Relaxed structures: In0.0625Ga0.9375As0.5625Sb0.4375/AlAs on In0.0625Ga0.9375As(001)

Each layer is strained to the substrate's lattice, and an alloy is one quasirandom cell.

Bulk In0.0625Ga0.9375As0.5625Sb0.4375, strained in its (001) plane (9 As, 15 Ga, 1 In and 7 Sb atoms), relaxed in r2SCAN+rVV10:
32
Lattice="8.0299 0 0 0 8.0299 0 0 0 12.1076" pbc="T T T"
Ga 4.093 3.908 0.727
Ga 7.916 4.013 0.826
Ga 4.021 0.091 0.861
In 0.011 8.022 0.993
Sb 2.023 3.991 2.304
As 5.973 3.981 2.315
As 2.147 0.043 2.419
As 5.896 0.027 2.407
Ga 5.911 6.017 3.736
Ga 5.998 2.002 3.83
Ga 2.132 6.105 3.811
Ga 2.022 1.942 3.913
As 8.01 1.942 5.273
As 4.029 1.978 5.295
As 4.039 6.063 5.294
Sb 8.02 6.059 5.277
Ga 4.019 4.019 6.598
Ga 0 3.894 6.7
Ga 4.026 0.011 6.788
Ga 8.019 0.094 6.888
Sb 2.056 3.984 8.249
As 2.042 0.046 8.277
As 5.987 0.048 8.264
Sb 5.978 3.985 8.254
Ga 2.031 6.107 9.723
Ga 6.003 6.13 9.697
Ga 2.132 1.939 9.845
Ga 5.904 1.915 9.821
Sb 8.017 2.022 11.299
Sb 8.015 6.001 11.286
As 4.035 1.947 11.382
Sb 4.033 6.065 11.369

A superlattice of the two layers (24 Al, 39 As, 22 Ga, 2 In and 9 Sb atoms), relaxed in r2SCAN:
96
Lattice="8.0299 0 0 0 8.0299 0 0 0 35.1339" pbc="T T T"
Ga 4.02 0.026 0.84
Ga 4.087 3.991 0.784
Ga 7.93 4.017 0.804
In 0.001 8.025 0.859
Sb 2.006 4.01 2.326
As 5.997 3.997 2.317
As 2.113 0.029 2.364
As 5.921 0.015 2.359
Ga 5.935 6.029 3.727
Ga 6.001 1.994 3.798
Ga 2.109 6.128 3.815
Ga 2.019 1.927 3.88
As 8.01 1.938 5.258
As 4.029 1.971 5.27
As 4.041 6.07 5.271
Sb 8.016 6.066 5.299
Ga 4.02 4.019 6.583
Ga 8.028 3.886 6.702
Ga 4.026 0.011 6.777
Ga 8.017 0.103 6.892
Sb 2.058 3.985 8.248
As 2.043 0.05 8.275
As 5.983 0.052 8.266
Sb 5.974 3.983 8.258
Ga 2.028 6.113 9.727
Ga 6.002 6.135 9.706
Ga 2.13 1.937 9.848
Ga 5.904 1.911 9.834
Sb 8.019 2.011 11.318
Sb 8.014 6.013 11.303
As 4.031 1.935 11.389
Sb 4.029 6.073 11.38
Ga 4.088 3.9 12.826
Ga 7.917 4.013 12.939
Ga 4.019 0.093 13.002
In 0.017 8.021 13.151
Sb 2.03 3.985 14.409
As 5.963 3.973 14.413
As 2.158 0.048 14.587
As 5.889 0.029 14.564
Ga 5.897 5.985 15.856
Ga 2.161 6.077 15.942
Ga 5.992 2.031 15.97
Ga 2.03 1.973 16.066
As 8.004 1.998 17.421
Sb 8.021 6.024 17.359
As 4.037 2.023 17.47
As 4.051 6.007 17.463
Al 4.04 0.002 18.864
Al 8.007 0.079 18.927
Al 0 3.927 18.916
Al 4.022 4.011 18.889
As 2.024 0.011 20.292
As 6.007 0.012 20.337
As 2.018 3.999 20.315
As 6.018 4 20.324
Al 2.026 2 21.74
Al 2.006 6.025 21.713
Al 6.027 6.018 21.731
Al 6.008 2.01 21.758
As 0.006 2.005 23.146
As 0.005 6.022 23.143
As 4.012 6.02 23.142
As 4.012 2.007 23.177
Al 0.003 4.014 24.564
Al 4.013 4.021 24.577
Al 0.002 8.028 24.563
Al 4.015 8.02 24.575
As 2.004 4.016 25.989
As 6.027 4.016 25.988
As 2.003 8.026 25.985
As 6.028 8.026 25.984
Al 2.003 2.005 27.401
Al 6.026 2.003 27.405
Al 2.003 6.022 27.404
Al 6.027 6.024 27.407
As 0.002 2.006 28.83
As 4.011 1.999 28.812
As 0.003 6.022 28.828
As 4.011 6.029 28.814
Al 4.003 -0.001 30.244
Al 0 4.017 30.249
Al 4.013 4.014 30.213
Al 0.008 8.026 30.249
As 2.027 4.018 31.647
As 6 4.018 31.641
As 6.018 8.026 31.646
As 2.006 8.026 31.69
Al 6.012 2.007 33.049
Al 2.014 2.03 33.084
Al 2.026 6 33.099
Al 5.997 6.023 33.064
As 8.009 2.086 34.445
As 8.008 5.941 34.442
As 4.031 1.994 34.495
As 4.029 6.036 34.539
